Relaxed structures from a DFT study of Sb on Ga's site at the I1 stacking fault on (0001) in GaN (P63mc)

They can include metastable forms and reference structures, such as a clean host or a free molecule. Learned potentials proposed many of the starting structures, and made any amorphous part.

A guest at one site (Ga107N108Sb), relaxed in r2SCAN:
216
Lattice="9.551 -5.5143 0 0 11.0286 0 -1.5918 0.9191 23.3344" pbc="T T T"
N 4.773 -2.744 1.941
N 7.951 -2.743 1.928
N 0 0 1.93
N 3.184 0.014 1.945
N 6.367 0 1.929
N 1.587 2.769 1.938
N 4.78 2.769 1.938
N 7.968 2.771 1.928
N -0.007 5.531 1.931
N 3.184 5.533 1.923
N 6.374 5.531 1.93
N 1.594 8.285 1.941
Ga -0.016 1.839 2.55
Ga 6.384 1.839 2.549
Ga 6.365 -3.663 2.578
Ga 1.591 -0.907 2.58
Ga 4.776 -0.907 2.58
Ga 7.961 -0.91 2.577
Ga 3.184 1.855 2.572
Ga 1.59 4.62 2.554
Ga 4.778 4.62 2.554
Ga 7.958 4.604 2.577
Ga 0.003 7.366 2.578
Ga 3.184 7.365 2.58
N 6.358 -3.656 4.529
N 1.595 -0.897 4.539
N 4.772 -0.897 4.539
N 7.964 -0.909 4.531
N -0.036 1.83 4.486
N 6.404 1.829 4.486
N 3.184 1.877 4.537
N 1.589 4.634 4.496
N 4.779 4.635 4.496
N 7.955 4.605 4.531
N 0.01 7.372 4.529
N 3.184 7.369 4.533
Ga 1.532 2.79 5.081
Ga 4.836 2.79 5.08
Ga 4.77 -2.74 5.176
Ga 7.951 -2.746 5.171
Ga -0.006 0.012 5.169
Ga 3.184 0.033 5.157
Ga 6.373 0.012 5.169
Ga 7.968 2.768 5.171
Ga 0.001 5.534 5.171
Ga 3.184 5.525 5.16
Ga 6.367 5.534 5.171
Ga 1.597 8.289 5.176
N 1.321 2.848 6.975
N 5.048 2.849 6.975
N 4.753 -2.734 7.131
N 7.894 -2.737 7.124
N -0.002 0.01 7.129
N 3.184 0.041 7.138
N 6.37 0.01 7.129
N 8.025 2.777 7.124
N 3.184 5.508 7.12
N -0.014 5.556 7.127
N 6.382 5.556 7.127
N 1.615 8.295 7.131
Ga 6.337 -3.654 7.778
Ga 1.582 -0.908 7.789
Ga 4.786 -0.908 7.789
Ga 7.961 -0.91 7.766
Ga -0.093 1.843 7.763
Ga 6.46 1.843 7.763
Sb 3.184 2.055 7.834
Ga 1.558 4.615 7.756
Ga 4.81 4.615 7.756
Ga 7.958 4.604 7.766
Ga 0.031 7.374 7.778
Ga 3.184 7.351 7.771
N 4.774 -0.941 9.741
N 7.955 -0.927 9.723
N -0.005 1.832 9.724
N 6.372 1.832 9.724
N 1.584 4.566 9.723
N 4.783 4.566 9.723
N 7.963 4.587 9.723
N 0.004 7.339 9.733
N 3.184 7.328 9.727
N 6.363 7.339 9.733
N 1.593 10.088 9.741
N 3.183 1.753 10.025
Ga 7.952 -2.763 10.37
Ga 6.366 -0.008 10.37
Ga 1.568 2.743 10.436
Ga 4.798 2.743 10.436
Ga 7.967 2.751 10.37
Ga -0.003 5.5 10.368
Ga 3.184 5.484 10.357
Ga 6.37 5.5 10.368
Ga 1.594 8.246 10.376
Ga 4.774 8.246 10.376
Ga 0.001 11.021 10.37
Ga 3.183 -0.085 10.465
N 7.954 -2.766 12.324
N 6.364 -0.011 12.325
N 7.964 2.748 12.324
N -0.006 5.5 12.324
N 3.184 5.492 12.317
N 6.373 5.501 12.323
N 1.594 8.249 12.33
N 4.773 8.249 12.33
N 0.003 11.018 12.325
N 3.184 -0.056 12.405
N 1.572 2.752 12.376
N 4.795 2.751 12.376
Ga 6.361 -1.851 12.968
Ga 1.593 0.901 12.987
Ga 4.774 0.901 12.987
Ga 7.957 0.91 12.967
Ga -0.016 3.671 12.988
Ga 3.184 3.662 12.983
Ga 6.383 3.671 12.988
Ga 1.59 6.41 12.966
Ga 4.777 6.41 12.966
Ga 7.961 6.424 12.966
Ga 3.184 9.145 13.007
Ga 0.006 9.178 12.968
N 6.365 -1.848 14.92
N 1.59 0.908 14.935
N 4.777 0.908 14.935
N 7.958 0.911 14.919
N -0.007 3.67 14.934
N 3.184 3.667 14.931
N 6.374 3.67 14.934
N 1.591 6.419 14.918
N 4.776 6.419 14.919
N 7.96 6.425 14.919
N 0.003 9.18 14.92
N 3.184 9.166 14.949
Ga 7.955 -2.767 15.563
Ga 3.184 -0.014 15.563
Ga 6.369 -0.011 15.563
Ga 1.589 2.749 15.563
Ga 4.778 2.749 15.563
Ga 7.963 2.747 15.562
Ga -0.002 5.507 15.563
Ga 3.184 5.505 15.562
Ga 6.37 5.507 15.562
Ga 1.588 8.254 15.567
Ga 4.78 8.255 15.567
Ga -0.002 11.018 15.562
N 7.958 -2.763 17.512
N 3.183 -0.006 17.513
N 6.369 -0.006 17.512
N 1.591 2.753 17.513
N 4.776 2.753 17.512
N 7.961 2.751 17.511
N 0 5.51 17.512
N 3.183 5.51 17.512
N 6.368 5.51 17.512
N 1.589 8.264 17.515
N 4.778 8.264 17.515
N -0.001 11.023 17.512
Ga 1.592 0.914 18.147
Ga 4.775 0.914 18.147
Ga 7.96 0.915 18.149
Ga -0.001 3.672 18.148
Ga 3.184 3.672 18.148
Ga 6.368 3.671 18.146
Ga 4.776 6.428 18.15
Ga 7.96 6.429 18.149
Ga 0 9.186 18.15
Ga 3.184 9.185 18.146
Ga 6.368 -1.843 18.15
Ga 1.591 6.428 18.151
N 7.96 -4.595 20.098
N 3.183 -1.838 20.096
N 6.368 -1.838 20.099
N 1.592 0.92 20.097
N 4.775 0.919 20.097
N 7.96 0.92 20.097
N 0 3.676 20.098
N 3.184 3.676 20.098
N 6.368 3.676 20.096
N 1.592 6.433 20.1
N 4.775 6.433 20.098
N 0 9.192 20.098
Ga 4.774 -2.756 20.732
Ga 7.959 -2.757 20.735
Ga 0.001 0.001 20.735
Ga 3.183 0 20.733
Ga 6.367 0.001 20.731
Ga 1.592 2.758 20.735
Ga 4.776 2.758 20.734
Ga 7.96 2.759 20.733
Ga -0.001 5.515 20.734
Ga 3.184 5.514 20.734
Ga 6.368 5.515 20.731
Ga 1.592 8.274 20.733
N 7.958 -2.752 22.686
N 4.773 -2.75 22.681
N 0.003 0.006 22.685
N 3.181 0.005 22.683
N 6.368 0.006 22.678
N 1.592 2.763 22.686
N 4.777 2.762 22.685
N 7.962 2.765 22.681
N -0.002 5.52 22.684
N 3.185 5.52 22.684
N 6.367 5.52 22.678
N 1.592 8.281 22.682
Ga 7.959 -4.594 23.317
Ga 3.183 -1.831 23.324
Ga 6.364 -1.83 23.315
Ga 1.592 0.926 23.325
Ga 4.775 0.921 23.316
Ga 7.956 0.928 23.317
Ga -0.001 3.683 23.32
Ga 3.185 3.682 23.32
Ga 6.371 3.684 23.316
Ga 1.592 6.443 23.312
Ga 4.779 6.442 23.317
Ga 0.001 9.198 23.324

A guest at one site (Ga107N108Sb), relaxed in r2SCAN:
216
Lattice="9.551 -5.5143 0 0 11.0286 0 -1.5918 0.9191 23.3344" pbc="T T T"
Ga 7.955 -2.755 0.018
Ga 6.376 -0.005 0.023
Ga 9.548 0.002 0.018
Ga 7.964 2.759 0.018
Ga 3.184 5.524 0.023
Ga 6.372 5.517 0.018
Ga 9.543 5.509 0.023
Ga 1.592 8.267 0.018
Ga 4.776 8.267 0.018
N 3.184 0.002 1.944
N 1.594 2.756 1.945
N 4.774 2.756 1.944
N 7.957 -2.755 1.967
N 6.371 -0.002 1.97
N 7.963 2.76 1.967
N -0.003 5.515 1.967
N 3.184 5.517 1.97
N 6.372 5.515 1.967
N 1.593 8.267 1.967
N 4.775 8.267 1.967
N -0.002 11.027 1.97
Ga 6.368 -3.676 2.6
Ga 1.597 -0.917 2.587
Ga 4.771 -0.917 2.586
Ga 7.959 -0.919 2.602
Ga 0.004 1.841 2.587
Ga 3.184 1.838 2.58
Ga 6.364 1.841 2.586
Ga 1.592 4.59 2.587
Ga 4.777 4.59 2.587
Ga 7.96 4.595 2.602
Ga 0.001 7.352 2.6
Ga 3.184 7.352 2.602
N 6.368 -3.677 4.549
N 1.594 -0.919 4.542
N 4.775 -0.919 4.541
N 0.001 1.839 4.543
N 3.185 1.838 4.538
N 6.367 1.839 4.541
N 1.592 4.594 4.543
N 4.776 4.594 4.541
N 0.001 7.352 4.549
N 7.96 -0.92 4.551
N 7.959 4.595 4.551
N 3.184 7.353 4.551
Ga 4.776 -2.755 5.177
Ga 7.961 -2.758 5.178
Ga 0.002 0 5.174
Ga 3.185 0.001 5.173
Ga 6.366 0.001 5.173
Ga 1.594 2.756 5.172
Ga 4.776 2.756 5.173
Ga 7.958 2.756 5.177
Ga 0.002 5.514 5.178
Ga 3.185 5.513 5.174
Ga 6.366 5.513 5.177
Ga 1.592 8.274 5.177
N 4.776 -2.757 7.128
N 7.958 -2.758 7.131
N 3.185 -0.001 7.127
N 6.368 0 7.126
N 1.593 2.757 7.126
N 4.778 2.756 7.127
N 7.959 2.756 7.128
N 0 5.516 7.131
N 3.185 5.515 7.128
N 6.366 5.513 7.128
N 1.592 8.273 7.128
N 0 11.027 7.128
Ga 1.593 -0.919 7.76
Ga 4.779 -0.92 7.759
Ga 7.959 -0.919 7.76
Ga 0 1.837 7.756
Ga 3.186 1.837 7.755
Ga 6.37 1.836 7.759
Ga 1.593 4.596 7.756
Ga 4.776 4.595 7.76
Ga 7.957 4.594 7.758
Ga 0.001 7.356 7.76
Ga 3.184 7.356 7.759
Ga 6.365 7.35 7.76
N 1.593 -0.917 9.714
N 4.784 -0.922 9.712
N 7.961 -0.92 9.714
N -0.002 1.836 9.709
N 3.187 1.836 9.708
N 6.375 1.833 9.712
N 1.593 4.598 9.709
N 4.774 4.594 9.714
N 7.952 4.592 9.711
N 6.361 7.347 9.712
N 0.002 7.361 9.712
N 3.183 7.361 9.711
Ga 7.951 -2.763 10.333
Ga 3.194 -0.005 10.333
Ga 1.593 2.757 10.324
Ga 4.785 2.751 10.333
Ga 0.001 5.524 10.333
Ga 3.184 5.524 10.333
Ga -0.009 11.024 10.333
Ga 4.776 -2.757 10.351
Ga 6.371 -0.002 10.352
Ga 7.96 2.757 10.351
Ga 6.364 5.512 10.351
Ga 1.592 8.275 10.351
N 4.776 -2.757 12.308
N 7.945 -2.767 12.285
N 3.2 -0.009 12.286
N 6.37 -0.002 12.31
N 4.791 2.748 12.286
N 1.592 2.757 12.286
N 7.96 2.757 12.308
N 0.001 5.532 12.285
N 3.184 5.532 12.285
N 6.365 5.513 12.31
N 1.592 8.274 12.31
N -0.015 11.02 12.285
Ga 6.365 -1.838 12.949
Ga 1.592 0.895 12.867
Ga 4.778 0.918 12.946
Ga 7.958 0.921 12.949
Ga -0.02 3.688 12.867
Ga 3.205 3.688 12.867
Ga 6.37 3.676 12.949
Ga 1.592 6.435 12.945
Ga 4.777 6.435 12.949
Ga 7.958 6.432 12.945
Ga -0.001 9.188 12.949
Ga 3.185 9.188 12.949
N 1.592 0.828 14.801
N -0.078 3.721 14.801
N 3.263 3.721 14.801
N 7.967 -4.591 14.906
N 6.356 -1.833 14.905
N 4.769 0.923 14.906
N 7.949 0.926 14.905
N 6.379 3.682 14.905
N 1.592 6.425 14.906
N 4.787 6.44 14.905
N 0 9.177 14.905
N 3.185 9.177 14.905
Ga 4.776 -2.757 15.556
Ga 7.929 -2.755 15.555
Ga 3.198 -0.028 15.555
Ga 6.363 0.003 15.557
Ga 4.807 2.759 15.555
Ga 7.96 2.757 15.556
Ga -0.017 5.54 15.555
Ga 3.202 5.54 15.555
Ga 6.373 5.517 15.557
Ga 1.592 8.265 15.557
Ga -0.013 11 15.555
Sb 1.592 2.757 15.652
N 4.776 -2.757 17.504
N 7.967 -2.748 17.506
N 0.012 0.002 17.506
N 3.173 0.001 17.506
N 6.36 0.004 17.508
N 4.769 2.766 17.506
N 7.96 2.757 17.504
N -0.004 5.503 17.506
N 3.188 5.503 17.506
N 6.375 5.518 17.508
N 1.592 8.262 17.508
Ga 7.97 -4.589 18.163
Ga 6.364 -1.836 18.159
Ga 4.765 0.925 18.163
Ga 7.955 0.921 18.159
Ga 6.372 3.678 18.159
Ga 1.592 6.421 18.163
Ga 4.78 6.436 18.159
Ga 0.001 9.185 18.159
Ga 3.184 9.185 18.159
Ga 1.592 0.87 18.275
N 1.592 2.757 18.267
Ga -0.042 3.7 18.275
Ga 3.227 3.7 18.275
N 7.964 -4.593 20.114
N 6.353 -1.836 20.106
N 4.772 0.921 20.114
N 7.95 0.93 20.106
N 6.383 3.679 20.106
N 1.592 6.428 20.114
N 4.786 6.445 20.106
N -0.005 9.176 20.106
N 3.189 9.176 20.106
N 1.592 0.814 20.213
N -0.09 3.728 20.213
N 3.275 3.728 20.213
Ga 1.592 2.757 20.583
Ga 4.776 -2.757 20.754
Ga 7.928 -2.759 20.792
Ga 3.202 -0.027 20.791
Ga 6.367 0 20.75
Ga 4.808 2.755 20.791
Ga 7.96 2.757 20.754
Ga -0.014 5.543 20.791
Ga 3.199 5.543 20.791
Ga 6.368 5.514 20.75
Ga 1.592 8.271 20.75
Ga -0.017 11.001 20.791
N 1.592 2.757 22.644
N 4.776 -2.757 22.706
N 7.944 -2.766 22.732
N 3.2 -0.009 22.732
N 6.372 -0.003 22.703
N 4.791 2.748 22.732
N 7.96 2.757 22.706
N 0.001 5.532 22.732
N 3.184 5.532 22.732
N 6.364 5.512 22.703
N 1.592 8.276 22.703
N -0.015 11.02 22.732
Ga 1.592 0.936 23.311
Ga 0.015 3.667 23.311
Ga 3.169 3.667 23.311

A guest at one site (Ga107N108Sb), relaxed in r2SCAN:
216
Lattice="9.551 -5.5143 0 0 11.0286 0 -1.5918 0.9191 23.3344" pbc="T T T"
Ga 4.786 -2.758 0.007
Ga 7.968 -2.754 0.007
Ga 0.007 0.001 0.01
Ga 3.194 0.005 -0.001
Ga 6.382 -0.002 0.014
Ga 1.604 2.758 -0.001
Ga 4.785 2.759 0
Ga 7.974 2.761 0.009
Ga 0.008 5.518 0.007
Ga 3.192 5.522 0.013
Ga 6.381 5.52 0.009
Ga 1.602 8.272 0.007
N 4.781 -2.759 1.956
N 7.964 -2.756 1.956
N 0.005 0 1.958
N 3.19 0 1.952
N 6.375 -0.002 1.961
N 1.598 2.757 1.952
N 4.782 2.757 1.952
N 7.968 2.759 1.958
N 0.004 5.515 1.956
N 3.189 5.516 1.96
N 6.376 5.515 1.958
N 1.598 8.27 1.956
Ga 6.373 -3.676 2.593
Ga 1.599 -0.919 2.59
Ga 4.78 -0.92 2.59
Ga 7.966 -0.92 2.595
Ga 0.006 1.839 2.59
Ga 3.19 1.838 2.588
Ga 6.373 1.839 2.589
Ga 1.597 4.594 2.591
Ga 4.781 4.594 2.59
Ga 7.965 4.595 2.595
Ga 0.006 7.352 2.594
Ga 3.189 7.352 2.594
N 1.594 -0.921 4.54
N 4.777 -0.922 4.54
N 7.962 -0.922 4.543
N 0.001 1.836 4.54
N 3.186 1.836 4.54
N 6.368 1.836 4.539
N 1.593 4.593 4.541
N 4.776 4.592 4.54
N 7.96 4.593 4.543
N 0.002 7.35 4.543
N 3.185 7.349 4.542
N 6.369 7.35 4.542
Ga 7.96 -2.761 5.177
Ga 3.185 -0.002 5.177
Ga 6.368 -0.002 5.174
Ga 1.593 2.754 5.175
Ga 4.777 2.754 5.177
Ga 7.958 2.753 5.176
Ga 0.002 5.512 5.179
Ga 3.185 5.511 5.178
Ga 6.366 5.51 5.176
Ga 1.594 8.269 5.176
Ga 4.775 8.268 5.176
Ga 0.001 11.025 5.176
N 7.954 -2.763 7.126
N 3.183 -0.005 7.127
N 6.365 -0.003 7.123
N 1.589 2.752 7.125
N 4.773 2.752 7.128
N 7.953 2.751 7.124
N -0.002 5.511 7.129
N 3.181 5.509 7.129
N 6.36 5.507 7.124
N 1.591 8.267 7.124
N 4.77 8.264 7.124
N -0.004 11.022 7.125
Ga 4.777 -0.928 7.757
Ga 7.955 -0.923 7.759
Ga -0.003 1.832 7.758
Ga 3.181 1.834 7.762
Ga 6.363 1.832 7.766
Ga 1.59 4.589 7.763
Ga 4.771 4.589 7.768
Ga 7.951 4.588 7.758
Ga 3.179 7.347 7.767
Ga 6.36 7.343 7.758
Ga -0.004 7.354 7.758
Ga 1.589 10.103 7.76
N 4.782 -0.936 9.704
N 7.954 -0.925 9.709
N -0.009 1.829 9.707
N 3.176 1.831 9.714
N 6.358 1.828 9.72
N 1.585 4.587 9.714
N 4.765 4.585 9.722
N 7.941 4.585 9.705
N 3.173 7.344 9.72
N 6.352 7.337 9.706
N -0.009 7.362 9.704
N 1.587 10.103 9.709
Ga 7.941 -2.771 10.329
Ga 3.193 -0.017 10.325
Ga 1.581 2.747 10.344
Ga -0.007 5.525 10.325
Ga -0.018 11.015 10.329
Ga 6.364 -0.011 10.354
Ga 4.767 2.747 10.356
Ga 7.948 2.753 10.353
Ga 3.174 5.507 10.356
Ga 6.357 5.505 10.354
Ga 1.583 8.269 10.354
Ga 4.769 8.259 10.353
N 7.927 -2.776 12.273
N 3.21 -0.028 12.265
N 6.363 -0.012 12.31
N 1.563 2.737 12.311
N 4.759 2.746 12.315
N 7.941 2.754 12.307
N -0.008 5.546 12.265
N 3.169 5.5 12.316
N 6.355 5.503 12.31
N 1.582 8.268 12.31
N 4.766 8.252 12.307
N -0.029 11.005 12.273
Ga 1.594 0.851 12.861
Ga 4.77 0.905 12.949
Ga -0.055 3.707 12.861
Ga 3.161 3.66 12.933
Ga 1.58 6.43 12.949
Ga 7.952 6.426 12.939
Ga 6.353 -1.851 12.951
Ga 7.947 0.918 12.951
Ga 6.352 3.67 12.956
Ga 4.766 6.418 12.956
Ga -0.015 9.179 12.951
Ga 3.18 9.175 12.951
N 1.642 0.649 14.757
N -0.206 3.849 14.757
N 7.966 -4.595 14.9
N 6.327 -1.848 14.907
N 4.769 0.91 14.909
N 7.914 0.958 14.904
N 3.164 3.661 14.911
N 6.343 3.682 14.911
N 1.584 6.427 14.909
N 4.771 6.404 14.911
N 3.198 9.127 14.905
N -0.025 9.155 14.907
Ga 7.924 -2.742 15.537
Ga 3.223 -0.08 15.543
Ga 6.362 -0.008 15.548
Ga -0.046 5.583 15.543
Ga 1.585 8.265 15.548
Ga -0.001 10.985 15.537
Sb 1.424 2.656 15.618
Ga 4.778 2.741 15.569
Ga 7.93 2.767 15.557
Ga 3.174 5.519 15.568
Ga 6.37 5.513 15.553
Ga 4.773 8.236 15.557
N 4.79 -2.756 17.511
N 7.982 -2.741 17.502
N 0.028 0.006 17.502
N 3.193 -0.001 17.504
N 6.374 0.004 17.505
N 4.794 2.765 17.52
N 7.971 2.764 17.511
N 0.007 5.517 17.504
N 3.203 5.521 17.52
N 6.388 5.522 17.508
N 1.602 8.27 17.505
N 1.661 2.794 17.843
Ga 7.984 -4.584 18.143
Ga 6.38 -1.833 18.15
Ga 0.014 9.193 18.15
Ga 3.195 -1.842 18.152
Ga 1.615 0.9 18.221
Ga 4.783 0.922 18.156
Ga 7.965 0.926 18.152
Ga -0.002 3.701 18.221
Ga 3.258 3.716 18.249
Ga 6.39 3.684 18.157
Ga 1.601 6.433 18.156
Ga 4.797 6.443 18.157
N 7.976 -4.589 20.101
N 3.198 -1.837 20.104
N 6.379 -1.833 20.103
N 4.787 0.924 20.11
N 7.97 0.926 20.104
N 6.387 3.682 20.108
N 1.605 6.436 20.11
N 4.793 6.442 20.108
N 0.013 9.193 20.103
N 1.607 0.898 20.158
N -0.008 3.695 20.158
N 3.238 3.704 20.186
Ga 4.79 -2.751 20.746
Ga 6.381 0.003 20.746
Ga 1.613 2.766 20.731
Ga 7.975 2.761 20.746
Ga 6.384 5.52 20.746
Ga 1.604 8.276 20.746
Ga 7.961 -2.756 20.763
Ga 0.005 -0.004 20.763
Ga 3.205 -0.006 20.766
Ga 4.809 2.758 20.777
Ga 0.009 5.531 20.766
Ga 3.204 5.538 20.776
N 4.786 -2.754 22.698
N 7.964 -2.758 22.71
N 0.005 0 22.709
N 3.2 -0.001 22.712
N 6.379 0.001 22.698
N 1.603 2.76 22.696
N 4.795 2.754 22.72
N 7.971 2.759 22.698
N 0.01 5.523 22.712
N 3.194 5.528 22.72
N 6.377 5.516 22.698
N 1.602 8.276 22.698

A guest at one site (Ga107N108Sb), relaxed in r2SCAN:
216
Lattice="9.551 -5.5143 0 0 11.0286 0 -1.5918 0.9191 23.3344" pbc="T T T"
Ga 7.958 -2.767 0.01
Ga 3.185 -0.011 0.002
Ga 6.375 -0.012 0.016
Ga 1.596 2.745 0.001
Ga 4.775 2.745 0.001
Ga 7.964 2.748 0.009
Ga 0 5.505 0.009
Ga 3.186 5.507 0.012
Ga 6.371 5.505 0.009
Ga 9.547 5.502 0.015
Ga 1.593 8.256 0.012
Ga 4.779 8.256 0.012
N 7.96 -2.762 1.959
N 3.185 -0.006 1.955
N 6.371 -0.006 1.963
N 1.593 2.751 1.954
N 4.778 2.751 1.954
N 7.963 2.752 1.958
N 0.001 5.509 1.958
N 3.186 5.509 1.96
N 6.37 5.509 1.958
N 1.594 8.263 1.96
N 4.777 8.263 1.96
N 0 11.023 1.962
Ga 4.776 -0.925 2.591
Ga 7.962 -0.925 2.597
Ga 0.002 1.834 2.593
Ga 3.186 1.832 2.59
Ga 6.369 1.834 2.592
Ga 1.593 4.589 2.592
Ga 4.778 4.589 2.592
Ga 7.961 4.59 2.596
Ga 0.002 7.346 2.596
Ga 3.186 7.346 2.597
Ga 6.37 7.346 2.596
Ga 1.594 10.104 2.592
N 6.369 -3.677 4.545
N 1.594 -0.919 4.542
N 4.776 -0.919 4.541
N 7.962 -0.921 4.546
N 0.002 1.837 4.544
N 3.186 1.837 4.542
N 6.37 1.838 4.543
N 1.594 4.595 4.543
N 4.778 4.594 4.542
N 7.962 4.595 4.544
N 0.002 7.352 4.544
N 3.185 7.352 4.545
Ga 4.777 -2.755 5.178
Ga 7.961 -2.758 5.181
Ga 0.002 0 5.18
Ga 3.185 0 5.18
Ga 6.368 -0.001 5.177
Ga 1.594 2.756 5.177
Ga 4.777 2.756 5.179
Ga 7.961 2.758 5.178
Ga 0.002 5.515 5.179
Ga 3.186 5.514 5.178
Ga 6.369 5.513 5.178
Ga 1.594 8.273 5.178
N 7.96 -2.755 7.131
N 4.776 -2.749 7.126
N 0.002 0.004 7.131
N 3.185 0.004 7.131
N 6.368 0.003 7.125
N 1.594 2.761 7.127
N 4.778 2.76 7.13
N 7.962 2.765 7.126
N 0.001 5.521 7.129
N 3.186 5.521 7.128
N 6.37 5.517 7.127
N 1.594 8.28 7.126
Ga 6.363 -3.674 7.76
Ga 1.594 -0.913 7.77
Ga 4.778 -0.913 7.769
Ga 7.96 -0.914 7.762
Ga 0.003 1.842 7.765
Ga 3.185 1.842 7.765
Ga 6.375 1.84 7.759
Ga 1.594 4.6 7.76
Ga 4.779 4.6 7.762
Ga 7.961 4.601 7.769
Ga 0.003 7.363 7.761
Ga 3.185 7.362 7.76
N 1.594 -0.905 9.724
N 4.778 -0.907 9.722
N 7.961 -0.912 9.711
N 0.002 1.847 9.717
N 3.185 1.847 9.716
N 6.385 1.84 9.706
N 1.594 4.607 9.709
N 4.778 4.602 9.711
N 7.96 4.608 9.722
N 0.005 7.372 9.708
N 3.183 7.372 9.707
N 6.354 7.355 9.706
Ga 7.945 -2.757 10.328
Ga 1.594 2.771 10.346
Ga 4.794 2.757 10.328
Ga 0.002 5.536 10.331
Ga 3.186 5.536 10.331
Ga 4.773 -2.746 10.355
Ga 0 0.012 10.358
Ga 3.187 0.012 10.358
Ga 6.374 0.008 10.357
Ga 7.966 2.768 10.355
Ga 6.364 5.522 10.357
Ga 1.594 8.285 10.357
N 7.927 -2.766 12.267
N 4.768 -2.74 12.309
N 0.004 0.019 12.318
N 3.184 0.019 12.318
N 6.375 0.009 12.313
N 4.812 2.748 12.267
N 1.594 2.791 12.313
N 7.971 2.774 12.309
N 6.364 5.524 12.313
N -0.001 5.551 12.275
N 3.188 5.551 12.275
N 1.594 8.287 12.312
Ga 1.594 0.946 12.936
Ga -0.055 3.708 12.863
Ga 3.243 3.708 12.863
Ga 1.594 6.442 12.941
Ga 7.955 -4.584 12.951
Ga 3.18 -1.823 12.958
Ga 6.361 -1.828 12.953
Ga 4.783 0.93 12.951
Ga 7.962 0.937 12.954
Ga 6.378 3.686 12.953
Ga 4.777 6.451 12.954
Ga 0.007 9.206 12.958
N -0.254 3.767 14.759
N 3.441 3.767 14.759
N 7.96 -4.586 14.911
N 3.166 -1.82 14.914
N 6.31 -1.82 14.907
N 1.594 0.943 14.913
N 4.779 0.928 14.911
N 7.946 0.958 14.909
N 6.429 3.695 14.907
N 1.594 6.426 14.902
N 4.793 6.472 14.909
N 0.022 9.209 14.914
Ga 7.876 -2.752 15.545
Ga 4.863 2.762 15.545
Ga -0.032 5.536 15.539
Ga 3.219 5.536 15.539
Ga 4.751 -2.737 15.56
Ga -0.01 0.006 15.571
Ga 3.198 0.006 15.571
Ga 6.37 0.008 15.55
Ga 7.987 2.777 15.56
Sb 1.594 2.953 15.621
Ga 6.368 5.522 15.55
Ga 1.594 8.269 15.555
N 7.959 -2.765 17.506
N 3.185 -0.021 17.522
N 6.366 -0.009 17.508
N 4.78 2.749 17.506
N 7.964 2.743 17.513
N -0.004 5.486 17.505
N 3.191 5.486 17.505
N 6.373 5.505 17.508
N 1.594 8.249 17.511
N 4.774 8.258 17.513
N 0.003 11.008 17.522
N 1.594 2.678 17.844
Ga 1.594 6.405 18.145
Ga 6.363 -1.847 18.154
Ga 4.776 0.91 18.159
Ga 7.96 0.905 18.152
Ga -0.023 3.665 18.224
Ga 3.211 3.665 18.224
Ga 6.375 3.667 18.154
Ga 4.779 6.419 18.152
Ga 7.963 6.424 18.158
Ga 0.001 9.167 18.159
Ga 3.187 9.167 18.16
Ga 1.594 0.834 18.251
N 6.366 -1.851 20.107
N 4.776 0.906 20.112
N 7.96 0.906 20.106
N 6.373 3.663 20.107
N 1.594 6.414 20.103
N 4.779 6.42 20.106
N 7.963 6.42 20.112
N 0 9.17 20.11
N 3.187 9.17 20.111
N 1.594 0.857 20.188
N -0.021 3.673 20.161
N 3.209 3.673 20.161
Ga 6.37 -0.014 20.748
Ga 1.594 2.733 20.734
Ga 7.96 2.741 20.748
Ga 6.368 5.5 20.748
Ga 1.594 8.254 20.748
Ga 4.779 8.255 20.748
Ga 7.948 -2.774 20.769
Ga 3.199 -0.03 20.779
Ga 4.79 2.741 20.769
Ga -0.001 5.511 20.765
Ga 3.189 5.511 20.765
Ga -0.012 10.998 20.779
N 7.955 -2.771 22.714
N 3.195 -0.016 22.722
N 6.371 -0.012 22.7
N 1.594 2.745 22.698
N 4.783 2.743 22.714
N 7.96 2.745 22.7
N 0.002 5.509 22.712
N 3.185 5.51 22.712
N 6.367 5.503 22.7
N 1.594 8.261 22.7
N 4.778 8.26 22.7
N -0.007 11.012 22.722
